Relaxed point defects in Ta2GaN (P63/mmc)

Each is one defect in a periodic cell, named by the atoms that it adds and removes. Nearby atoms may have rearranged, and its site needn't be the most stable one. Unless it was free, the lattice is the bulk crystal's, which may come from another functional.

Sc in place of one Ta atom (Ga24N24ScTa47), relaxed in r2SCAN:
96
Lattice="-8.8635 -5.1173 0 8.8635 -5.1173 0 0 0 14.4087" pbc="T T T"
N 0.003 -10.231 0
N -4.429 -7.674 0.006
N -1.474 -7.676 -0.001
N 1.477 -7.676 -0.001
N 4.433 -7.673 0.006
N -5.901 -5.119 0.004
N -2.952 -5.117 0.006
N 0.003 -5.11 0.004
N 2.958 -5.117 0.006
N 5.907 -5.119 0.005
N -1.474 -2.557 0.006
N 1.478 -2.558 0.006
Ta -1.473 -9.38 1.388
Ta 1.479 -9.38 1.388
Ta -5.907 -6.821 1.394
Ta -2.953 -6.821 1.393
Ta 0.003 -6.823 1.388
Ta 2.957 -6.821 1.393
Ta -4.429 -4.262 1.395
Ta -1.475 -4.264 1.395
Ta 1.481 -4.264 1.395
Ta 4.435 -4.262 1.395
Ta -2.951 -1.704 1.395
Ta 0.003 -1.705 1.393
Ga -2.943 -8.527 3.604
Ga 0.003 -8.527 3.603
Ga 2.949 -8.527 3.605
Ga -7.389 -5.962 3.605
Ga -4.432 -5.968 3.604
Ga -1.472 -5.977 3.604
Ga 1.476 -5.976 3.604
Ga 4.436 -5.968 3.604
Ga 7.393 -5.961 3.604
Ga -2.953 -3.41 3.605
Ga 0.002 -3.413 3.604
Ga 2.956 -3.41 3.605
Ta -1.465 -9.375 5.829
Ta 1.471 -9.374 5.829
Ta -5.913 -6.816 5.81
Ta -2.953 -6.82 5.818
Ta 0.003 -6.833 5.829
Ta 2.96 -6.82 5.817
Ta 5.92 -6.816 5.81
Ta -4.436 -4.259 5.81
Ta -1.472 -4.271 5.81
Ta 1.48 -4.271 5.81
Ta 4.444 -4.259 5.81
Ta 0.003 -1.706 5.818
N -4.442 -7.667 7.194
N -1.504 -7.658 7.204
N 1.51 -7.657 7.203
N -5.903 -5.116 7.209
N -2.964 -5.108 7.194
N 0.004 -5.113 7.209
N 2.972 -5.108 7.193
N 5.911 -5.117 7.209
N -1.474 -2.572 7.194
N 1.481 -2.573 7.193
N -4.415 -2.548 7.193
N 0.004 -0.032 7.204
Sc 0.003 -8.527 8.533
Ta -4.427 -5.97 8.603
Ta 4.434 -5.969 8.603
Ta -1.491 -5.947 8.597
Ta 1.498 -5.947 8.597
Ta -5.878 -3.405 8.597
Ta -2.952 -3.41 8.59
Ta 0.002 -3.408 8.603
Ta 2.957 -3.411 8.59
Ta 5.885 -3.404 8.597
Ta -1.483 -0.878 8.597
Ta 1.491 -0.877 8.598
Ga 1.478 -9.38 10.795
Ga -5.903 -6.825 10.814
Ga -2.919 -6.842 10.805
Ga 0.002 -6.823 10.795
Ga 2.921 -6.843 10.805
Ga -4.428 -4.266 10.814
Ga -1.476 -4.258 10.814
Ga 1.478 -4.261 10.814
Ga 4.428 -4.267 10.814
Ga 7.384 -4.266 10.795
Ga -2.958 -1.708 10.814
Ga 0.002 -1.666 10.805
Ta 0.003 -8.527 12.996
Ta -7.381 -5.969 13.026
Ta -4.424 -5.972 13.018
Ta -1.473 -5.967 13.026
Ta 1.478 -5.966 13.026
Ta 4.43 -5.971 13.018
Ta 7.386 -5.968 13.026
Ta -5.905 -3.413 13.026
Ta -2.952 -3.41 13.027
Ta 0.002 -3.404 13.017
Ta 2.957 -3.41 13.027
Ta 5.911 -3.413 13.026
